Relaxed structures from a DFT study of these cases:
- the Ti-F pair (Ti on Al's site and F off-centre on a vacant Al site) in Al (Fm-3m); 108-site supercell
- Ti on Al's site in Al (Fm-3m); 108-site supercell
- F off-centre on a vacant Al site in Al (Fm-3m); 108-site supercell

They can include metastable forms, forms that only their symmetry keeps from distorting, and reference structures, such as a clean host or a free molecule. Many lattices were held, and may come from another functional. Learned potentials proposed many of the starting structures, and made any amorphous part.

A supercell with Ti in place of Al and F in place of Al (106 Al, 1 F and 1 Ti atoms), relaxed in r2SCAN:
108
Lattice="0 0 11.9621 11.9621 0 0 0 11.9621 0" pbc="T T T"
Al 3.953 0.007 0.007
Al 1.977 1.99 0.004
Al 5.966 2.003 0.023
Al 3.98 3.986 0.002
Al 7.97 3.993 0.004
Al 11.954 3.981 -0.001
Al 2 5.97 0
Al 5.974 5.983 0.007
Al 9.97 5.963 0.009
Al 0.026 7.945 0.01
Al 3.985 7.979 0
Al 7.971 7.953 0.006
Al 1.981 9.971 0.001
Al 5.97 9.985 0
Ti 7.902 0.068 0.068
Al 10.004 9.874 0.066
Al 1.977 0.004 1.99
Al 5.966 0.023 2.003
Al 3.973 1.995 1.995
Al 7.963 2.006 2.006
Al 11.939 1.974 1.974
Al 1.988 3.987 1.994
Al 5.978 3.999 1.997
Al 9.959 3.987 1.986
Al 0.012 5.964 2.006
Al 3.981 5.978 1.996
Al 7.974 5.991 1.995
Al 9.978 7.945 2.021
Al 2.006 7.963 2.002
Al 5.976 7.976 2.004
Al 0.01 9.959 2.008
Al 3.982 9.98 1.985
Al 7.96 9.982 1.983
Al 9.935 11.949 1.969
Al 3.98 0.002 3.986
Al 7.97 0.004 3.993
Al 11.954 -0.001 3.981
Al 1.988 1.994 3.987
Al 5.978 1.997 3.999
Al 9.959 1.986 3.987
Al 3.982 3.996 3.996
Al 7.97 3.991 3.991
Al 11.96 3.984 3.984
Al 1.999 5.977 3.996
Al 5.981 5.986 3.995
Al 9.969 5.968 3.996
Al 0.012 7.963 4.002
Al 3.985 7.978 3.997
Al 7.976 7.978 3.983
Al 2.003 9.967 3.997
Al 5.983 9.98 3.99
Al 9.956 9.975 3.978
Al 2 0 5.97
Al 5.974 0.007 5.983
Al 9.97 0.009 5.963
Al 0.012 2.006 5.964
Al 3.981 1.996 5.978
Al 7.974 1.995 5.991
Al 1.999 3.996 5.977
Al 5.981 3.995 5.986
Al 9.969 3.996 5.968
Al 0.01 5.971 5.971
Al 3.982 5.979 5.979
Al 7.974 5.995 5.995
Al 2.006 7.972 5.978
Al 5.981 7.978 5.986
Al 9.975 7.967 5.967
Al 0.004 9.963 5.97
Al 3.997 9.97 5.996
Al 7.974 9.977 5.981
Al 0.026 0.01 7.945
Al 9.978 2.021 7.945
Al 9.985 9.961 7.932
Al 3.985 0 7.979
Al 7.971 0.006 7.953
Al 2.006 2.002 7.963
Al 5.976 2.004 7.976
Al 0.012 4.002 7.963
Al 3.985 3.997 7.978
Al 7.976 3.983 7.978
Al 2.006 5.978 7.972
Al 5.981 5.986 7.978
Al 9.975 5.967 7.967
Al 0.027 7.955 7.955
Al 3.986 7.972 7.972
Al 7.997 8.005 8.005
Al 1.997 9.966 7.97
Al 6.019 9.984 8.013
Al 10.004 0.066 9.874
Al 1.981 0.001 9.971
Al 5.97 0 9.985
Al 0.01 2.008 9.959
Al 3.982 1.985 9.98
Al 7.96 1.983 9.982
Al 2.003 3.997 9.967
Al 5.983 3.99 9.98
Al 9.956 3.978 9.975
Al 0.004 5.97 9.963
Al 3.997 5.996 9.97
Al 7.974 5.981 9.977
Al 9.985 7.932 9.961
Al 1.997 7.97 9.966
Al 6.019 8.013 9.984
Al 0.003 9.962 9.962
Al 3.98 9.977 9.977
F 8.898 10.708 10.708
Al 9.935 1.969 11.949
Al 11.927 11.935 11.935

A supercell with Ti in place of Al and F in place of Al (106 Al, 1 F and 1 Ti atoms), relaxed in r2SCAN:
108
Lattice="0 0 11.9621 11.9621 0 0 0 11.9621 0" pbc="T T T"
Al 3.973 0.004 -0.001
Al 11.936 0.015 -0.001
Al 1.982 1.996 -0.001
Al 5.999 1.976 0.005
Al 9.947 1.985 0
Al 4.001 3.974 0.005
Al 7.971 4.002 -0.001
Al 11.956 3.99 0.003
Al 2.015 5.96 0.015
Al 5.979 5.993 -0.001
Al 9.957 5.991 0.001
Al 3.985 7.981 0.003
Al 7.959 8.001 -0.001
Al 1.983 9.98 0.001
Al 5.99 9.99 0
Ti 7.981 11.956 0
Al 0.07 7.905 0.133
Al 1.998 0.004 1.994
Al 3.996 1.98 1.985
Al 7.977 1.975 1.979
Al 11.957 1.992 1.991
Al 2.008 3.972 2.008
Al 5.995 3.979 1.985
Al 9.96 3.983 1.986
Al 0.02 5.941 2.037
Al 4.003 5.967 2.008
Al 7.971 5.977 1.994
Al 2.034 7.955 2.037
Al 5.983 7.98 1.991
Al 9.977 7.972 2.017
Al 0.002 9.96 2.017
Al 3.992 9.977 1.986
Al 8.019 9.965 1.958
Al 9.972 11.918 1.958
Al 6 11.96 1.979
Al 7.974 0.001 3.991
Al 11.961 0.002 3.991
Al 1.997 1.997 3.991
Al 5.988 1.987 3.983
Al 9.958 1.974 3.973
Al 0.002 3.98 4.003
Al 3.996 3.979 3.991
Al 7.977 3.983 3.98
Al 2.009 5.966 4.01
Al 5.978 5.977 3.991
Al 9.973 5.98 3.994
Al 0.013 7.961 4.02
Al 3.995 7.973 4.003
Al 7.973 7.976 3.991
Al 1.995 9.964 3.994
Al 6.001 9.979 3.973
Al 9.966 9.97 3.997
Al 3.992 11.96 3.98
Al 2.006 0.012 5.965
Al 5.985 0 5.975
Al 9.966 0.003 5.978
Al 0.006 2.008 5.972
Al 3.994 1.999 5.975
Al 7.974 1.989 5.975
Al 1.993 3.997 5.985
Al 5.976 3.98 5.975
Al 9.966 3.976 5.971
Al 3.977 5.981 5.985
Al 7.963 5.969 5.965
Al 11.961 5.98 5.988
Al 1.995 7.976 5.988
Al 5.967 7.969 5.972
Al 9.967 7.971 5.983
Al 0.004 9.97 5.983
Al 3.998 9.971 5.971
Al 7.971 9.971 5.978
Al 0.01 0.04 7.938
Al 7.935 7.965 7.938
Al 4.004 0.014 7.969
Al 7.967 0.008 7.952
Al 2.007 2.013 7.96
Al 5.985 1.99 7.982
Al 9.959 1.988 7.983
Al 3.985 3.99 7.977
Al 7.961 3.971 7.969
Al 11.956 3.995 7.978
Al 1.982 5.993 7.983
Al 5.961 5.968 7.96
Al 9.955 5.953 7.95
Al 3.979 7.981 7.978
Al 11.951 7.986 7.983
Al 2.021 9.982 7.95
Al 5.987 9.978 7.983
Al 9.961 9.976 7.965
Al 9.839 7.898 9.889
Al 0.077 10.098 9.889
Al 2.022 0.044 9.957
Al 5.99 0.007 9.989
Al 9.948 0.013 9.972
Al 4 2 9.977
Al 7.968 1.985 9.989
Al 11.958 2.008 9.972
Al 1.991 3.995 9.971
Al 5.975 3.974 9.977
Al 9.955 3.988 9.982
Al 3.979 5.984 9.971
Al 7.93 5.953 9.957
Al 11.941 5.997 9.987
Al 1.977 7.996 9.987
Al 5.967 7.979 9.972
Al 3.987 9.982 9.982
Al 7.961 9.989 9.972
F 10.874 9.063 11.044

A supercell with Ti in place of Al and F in place of Al (106 Al, 1 F and 1 Ti atoms), relaxed in r2SCAN:
108
Lattice="0 0 11.9621 11.9621 0 0 0 11.9621 0" pbc="T T T"
Al 0.004 3.979 0.001
Al 3.997 4.005 0
Al 7.974 3.996 -0.001
Al 1.996 5.982 0.003
Al 6.02 6.038 0.019
Al 9.986 5.951 0
Al 0.006 7.97 0.001
Al 3.989 7.982 0.002
F 8.887 8.738 0.913
Al 9.921 11.927 1.946
Al 5.959 0.041 1.984
Al 3.974 1.989 1.987
Al 7.971 1.973 1.976
Al 11.954 1.967 1.982
Al 2.005 3.97 2
Al 5.982 3.977 1.989
Al 9.967 3.951 1.993
Al 0.045 5.934 2.015
Al 3.978 5.978 1.995
Al 7.974 5.951 2.011
Al 1.994 7.969 1.996
Al 5.955 7.977 2.003
Al 11.938 9.949 1.959
Al 3.972 9.984 1.985
Al 7.87 10.047 2
Al 1.988 11.961 1.988
Al 10.064 7.836 2.089
Al 3.97 0.008 3.995
Al 7.96 0.012 4.014
Al 1.99 1.988 3.989
Al 5.979 1.995 3.991
Al 9.957 1.967 3.979
Al 0.016 3.961 4.003
Al 3.98 3.979 3.992
Al 7.976 3.979 3.991
Al 9.99 5.934 4.032
Al 2.013 5.967 4.002
Al 5.973 5.975 4.008
Al 0.034 7.954 4.021
Al 3.982 7.98 3.99
Al 7.975 7.97 3.993
Al 9.933 9.949 3.963
Al 1.987 9.964 3.984
Al 5.967 9.994 4.001
Al 11.945 11.945 3.97
Al 5.97 0.014 5.989
Al 0.002 1.988 5.977
Al 3.979 2.003 5.988
Al 7.971 1.995 5.987
Al 2 3.985 5.987
Al 5.981 3.99 5.989
Al 9.975 3.97 5.992
Al 0.014 5.967 6.001
Al 3.991 5.983 5.99
Al 7.977 5.982 5.983
Al 2.006 7.973 5.993
Al 5.979 7.979 5.981
Al 9.971 7.969 5.982
Al 3.973 9.969 5.984
Al 7.972 9.972 5.979
Al 11.959 9.964 5.974
Al 1.988 11.956 5.975
Al 9.962 11.961 5.975
Al 0.007 0.008 7.958
Al 3.982 0.002 7.969
Al 7.971 0 7.96
Al 2 2.003 7.966
Al 5.987 1.992 7.976
Al 9.962 1.989 7.961
Al 0.004 3.979 7.968
Al 3.984 3.981 7.972
Al 7.975 4.005 7.984
Al 2.002 5.983 7.978
Al 5.987 5.988 7.977
Al 9.97 5.978 7.965
Al 0.003 7.98 7.97
Al 3.995 7.974 7.982
Al 7.977 7.982 7.976
Al 1.997 9.969 7.96
Al 5.985 9.981 7.967
Al 9.959 9.984 7.96
Al 9.959 0.041 9.946
Al 9.977 7.977 9.942
Al 2.002 0.014 9.957
Al 5.978 0.023 9.966
Al 0.004 1.995 9.966
Al 3.989 1.992 9.975
Al 7.966 2 9.971
Al 2.002 3.99 9.968
Al 5.986 3.998 9.973
Al 9.964 3.977 9.969
Al 0.021 5.975 9.96
Al 3.989 5.988 9.975
Al 7.994 6.038 10.008
Al 1.993 7.979 9.967
Al 6.011 7.99 9.998
Al 0.013 9.994 9.954
Al 3.98 9.981 9.972
Al 7.966 9.988 9.965
Al 0.026 0.012 11.948
Ti 7.946 0.03 11.933
Al 9.974 10.047 11.858
Al 3.973 0 11.958
Al 2 1.995 11.958
Al 5.983 2 11.954
Al 9.95 1.973 11.959
Al 1.992 9.972 11.959
Al 5.977 9.988 11.953

A supercell with Ti in place of Al and F in place of Al (106 Al, 1 F and 1 Ti atoms), relaxed in r2SCAN:
108
Lattice="0 0 11.9621 11.9621 0 0 0 11.9621 0" pbc="T T T"
Al 2.024 1.998 0.012
Al 9.888 2.062 0.035
Al 4.001 3.994 0.006
Al 7.947 4.036 0.013
Al 1.995 5.992 0
Al 5.979 5.997 0.004
Al 9.961 6.009 0.002
Al -0.001 7.985 0
Al 4.002 7.963 0.005
Al 7.979 7.976 0
Al 2.032 9.936 0.017
Al 5.991 9.976 0.002
Al 4.007 11.952 0.01
Al 0.131 11.905 0.057
Al 9.974 0.025 1.941
Al 0.005 1.991 1.988
Al 3.994 1.984 1.99
Al 7.952 1.989 1.995
Al 1.999 3.996 2.011
Al 5.979 3.997 1.998
Al 9.944 4.006 2.004
Al 3.99 5.988 2.002
Al 7.96 5.998 2.004
Al 11.959 5.981 1.993
Al 2.006 7.958 2.009
Al 5.995 7.981 1.988
Al 9.961 7.986 1.981
Al 0.008 9.961 2.001
Al 4.015 9.96 2.002
Al 7.991 9.992 1.97
Al 2.032 11.945 2.027
Al 5.991 11.96 1.986
Al -0.001 0 3.977
Al 7.979 0 3.987
Al 1.993 1.994 3.99
Al 5.984 1.987 3.992
Al 9.96 1.984 3.972
Al 3.986 3.988 3.999
Al 7.966 3.999 3.999
Al 11.958 3.993 3.987
Al 1.991 5.98 3.998
Al 5.972 5.987 3.997
Al 9.967 5.993 3.993
Al 0.001 7.965 3.998
Al 3.995 7.966 3.996
Al 7.973 7.978 3.984
Al 2.006 9.953 4.005
Al 5.995 9.974 3.981
Al 9.961 9.981 3.976
Al 4.002 11.957 3.999
Al 1.995 0 5.971
Al 3.975 2.001 5.995
Al 7.975 1.988 5.974
Al 11.961 1.995 5.971
Al 1.991 3.986 5.986
Al 5.975 3.991 5.983
Al 9.967 3.992 5.974
Al -0.001 5.97 5.993
Al 3.986 5.982 5.98
Al 7.973 5.984 5.978
Al 1.991 7.964 5.982
Al 5.972 7.966 5.975
Al 9.967 7.97 5.969
Al 3.99 9.96 5.974
Al 7.96 9.958 5.964
Al 11.959 9.97 5.981
Al 5.979 11.958 5.965
Al 9.961 11.96 5.953
Al 9.961 1.987 7.948
Al 7.947 11.949 7.926
Al 11.959 0.005 7.954
Al 1.96 1.98 8.008
Al 5.993 1.986 7.973
Al 3.983 3.987 7.975
Al 7.963 3.99 7.972
Al 11.951 3.956 8.006
Al 1.991 5.976 7.976
Al 5.975 5.98 7.971
Al 9.967 5.988 7.97
Al 3.986 7.964 7.974
Al 7.966 7.963 7.963
Al 11.958 7.975 7.97
Al 1.999 9.951 7.966
Al 5.979 9.964 7.965
Al 9.944 9.958 7.956
Al 4.001 11.957 7.968
Al 9.888 11.927 9.9
Al 6.002 0.003 9.971
Al 3.999 1.985 9.977
Al 7.979 1.983 9.979
Al 1.96 3.954 9.983
Al 5.993 3.989 9.976
Al 9.961 4.014 9.975
Al 3.975 5.967 9.961
Al 7.975 5.988 9.974
Al 11.961 5.991 9.967
Al 1.993 7.972 9.968
Al 5.984 7.97 9.975
Al 9.96 7.99 9.978
Al 0.005 9.974 9.971
Al 3.994 9.972 9.978
Al 7.952 9.968 9.973
Al 2.024 11.95 9.964
F 11.187 1.148 10.814
Al 9.974 10.021 11.937
Ti 7.962 0.008 11.954
Al 6.002 1.991 11.959
Al 11.959 4.008 11.957

A supercell with Ti in place of Al and F in place of Al (106 Al, 1 F and 1 Ti atoms), relaxed in r2SCAN:
108
Lattice="0 0 11.9621 11.9621 0 0 0 11.9621 0" pbc="T T T"
Al 0.017 0.006 0.006
Ti 7.938 0.001 0.001
Al 9.943 1.975 0.002
Al 0.003 3.993 0
Al 7.959 3.984 0.002
Al 1.992 5.988 0.002
Al 9.956 5.97 0.004
Al 3.994 7.973 0.003
Al 7.981 7.961 -0.001
Al 11.942 7.959 0.017
Al 6.019 9.951 0
Al 9.95 9.995 0.005
Al 1.943 9.905 0.131
Al 9.943 0.002 1.975
Al 3.969 1.962 1.962
Al 7.958 1.982 1.982
Al 11.94 1.989 1.989
Al 1.992 4 1.996
Al 5.987 3.98 1.985
Al 9.95 3.979 1.983
Al 3.986 5.981 1.998
Al 7.974 5.973 1.989
Al 11.949 5.967 2.011
Al 1.979 7.935 2.035
Al 5.996 7.962 1.993
Al 9.944 7.968 1.998
Al 3.986 9.959 2.028
Al 7.978 9.98 1.986
Al 11.919 9.965 2.025
Al 5.947 11.946 1.958
Al 2.008 11.96 2.017
Al 0.003 0 3.993
Al 7.959 0.002 3.984
Al 1.992 1.996 4
Al 5.987 1.985 3.98
Al 9.95 1.983 3.979
Al 3.987 3.981 3.981
Al 7.978 3.99 3.99
Al 11.954 3.992 3.992
Al 1.993 5.972 4.003
Al 5.978 5.973 3.987
Al 9.963 5.974 3.995
Al 3.987 7.97 3.999
Al 7.983 7.973 3.993
Al 11.948 7.964 4.008
Al 1.99 9.965 4.019
Al 5.996 9.975 3.995
Al 9.95 9.975 3.997
Al 3.987 11.96 3.995
Al 1.992 0.002 5.988
Al 9.956 0.004 5.97
Al 3.986 1.998 5.981
Al 7.974 1.989 5.973
Al 11.949 2.011 5.967
Al 1.993 4.003 5.972
Al 5.978 3.987 5.973
Al 9.963 3.995 5.974
Al 0.006 5.987 5.987
Al 3.993 5.97 5.97
Al 7.979 5.972 5.972
Al 1.998 7.978 5.988
Al 5.994 7.958 5.964
Al 9.977 7.972 5.984
Al 0.003 9.966 5.99
Al 3.991 9.969 5.987
Al 7.993 9.97 5.972
Al 5.989 11.96 5.979
Al 1.979 2.035 7.935
Al 4.003 7.945 7.945
Al 6.035 9.96 7.94
Al 3.994 0.003 7.973
Al 7.981 -0.001 7.961
Al 11.942 0.017 7.959
Al 5.996 1.993 7.962
Al 9.944 1.998 7.968
Al 3.987 3.999 7.97
Al 7.983 3.993 7.973
Al 11.948 4.008 7.964
Al 1.998 5.988 7.978
Al 5.994 5.964 7.958
Al 9.977 5.984 7.972
Al 0.011 7.989 7.989
Al 7.998 7.961 7.961
Al 2.016 9.992 7.992
Al 9.967 9.98 7.983
Al 1.943 0.131 9.905
Al 4.113 9.88 9.88
Al 6.019 0 9.951
Al 9.95 0.005 9.995
Al 3.986 2.028 9.959
Al 7.978 1.986 9.98
Al 11.919 2.025 9.965
Al 1.99 4.019 9.965
Al 5.996 3.995 9.975
Al 9.95 3.997 9.975
Al 0.003 5.99 9.966
Al 3.991 5.987 9.969
Al 7.993 5.972 9.97
Al 6.035 7.94 9.96
Al 2.016 7.992 9.992
Al 9.967 7.983 9.98
Al 0.022 10.006 10.006
Al 7.998 9.979 9.979
F 3.136 11.066 11.066
Al 5.947 1.958 11.946
Al 2.008 2.017 11.96
Al 3.987 3.995 11.96
Al 5.989 5.979 11.96

A supercell with Ti in place of Al and F in place of Al (106 Al, 1 F and 1 Ti atoms), relaxed in r2SCAN:
108
Lattice="0 0 11.9621 11.9621 0 0 0 11.9621 0" pbc="T T T"
Ti 7.953 0.005 0
Al 1.981 1.976 0.013
Al 0 3.979 0.004
Al 9.965 5.975 -0.001
Al 5.988 9.978 0.001
Al 11.951 11.939 0.013
Al 3.978 11.96 0.005
Al 9.86 0.113 1.928
Al 0.065 9.844 1.912
Al 5.97 0.003 1.978
Al 3.983 1.982 1.986
Al 7.93 2.016 1.966
Al 11.94 1.964 2.006
Al 1.99 3.984 1.998
Al 5.972 3.993 1.982
Al 9.952 3.974 1.986
Al 0.004 5.956 1.992
Al 3.991 5.964 1.993
Al 7.969 5.972 1.987
Al 2.025 7.933 1.982
Al 5.978 7.973 1.983
Al 9.959 7.954 1.976
Al 3.985 9.975 1.989
Al 7.939 9.967 1.977
Al 1.968 11.935 2.012
F 10.822 10.849 3.052
Al 3.982 -0.001 3.992
Al 7.944 0.009 4.003
Al 2.012 2.016 4.005
Al 5.981 1.989 3.983
Al 9.953 1.986 3.991
Al 3.994 4.002 3.992
Al 7.971 3.99 3.989
Al 11.96 3.982 3.989
Al 1.993 5.975 3.988
Al 5.992 5.998 3.99
Al 9.97 5.977 3.985
Al 0.001 7.948 3.987
Al 3.984 7.97 3.985
Al 8.027 8.029 3.965
Al 1.989 9.959 3.991
Al 5.985 9.981 3.982
Al 0.067 0.059 4.117
Al 9.987 8.012 5.946
Al 8.011 9.991 5.939
Al 2.032 0.016 6.024
Al 5.975 0.003 5.99
Al 9.966 0.004 5.994
Al 0.014 2.032 6.02
Al 3.999 2.011 5.999
Al 7.969 2.006 5.993
Al 2.006 4.003 5.994
Al 5.98 3.998 5.982
Al 9.97 3.994 5.983
Al 0.005 5.974 5.986
Al 3.991 5.984 5.98
Al 7.977 5.988 5.978
Al 2.005 7.966 5.985
Al 5.988 7.978 5.975
Al 3.986 9.967 5.983
Al 11.961 9.966 6
Al 0 0.003 7.999
Al 4 0.003 7.994
Al 7.967 0.005 7.981
Al 2.01 2.011 7.994
Al 5.984 1.991 7.986
Al 9.959 1.985 7.985
Al 0.005 3.997 7.988
Al 3.989 3.997 7.98
Al 7.974 3.994 7.975
Al 1.997 5.975 7.976
Al 5.978 5.979 7.977
Al 9.971 5.994 7.958
Al 0.001 7.969 7.977
Al 3.992 7.972 7.97
Al 7.98 7.983 7.969
Al 1.991 9.963 7.976
Al 6 9.975 7.968
Al 9.962 9.981 7.984
Al 2.007 7.954 9.948
Al 5.985 0.002 9.983
Al 9.949 -0.001 9.987
Al 3.984 1.987 9.982
Al 7.957 1.987 9.975
Al 11.956 1.985 9.984
Al 1.992 3.984 9.969
Al 5.982 3.991 9.966
Al 9.955 3.993 9.968
Al 0.007 5.963 9.955
Al 3.992 5.974 9.959
Al 7.975 5.981 9.964
Al 5.987 7.975 9.966
Al 9.961 7.976 9.973
Al 3.999 9.971 9.966
Al 7.969 9.982 9.985
Al 11.956 9.971 9.978
Al 1.992 11.96 9.979
Al 9.934 2.006 11.937
Al 2.006 5.959 11.948
Al 0.016 7.931 11.922
Al 7.967 7.957 11.945
Al 2.015 9.955 11.94
Al 5.979 1.988 11.953
Al 3.983 3.98 11.96
Al 7.959 4.008 11.951
Al 5.979 5.974 11.955
Al 4.001 7.961 11.952
Al 9.95 9.975 11.951
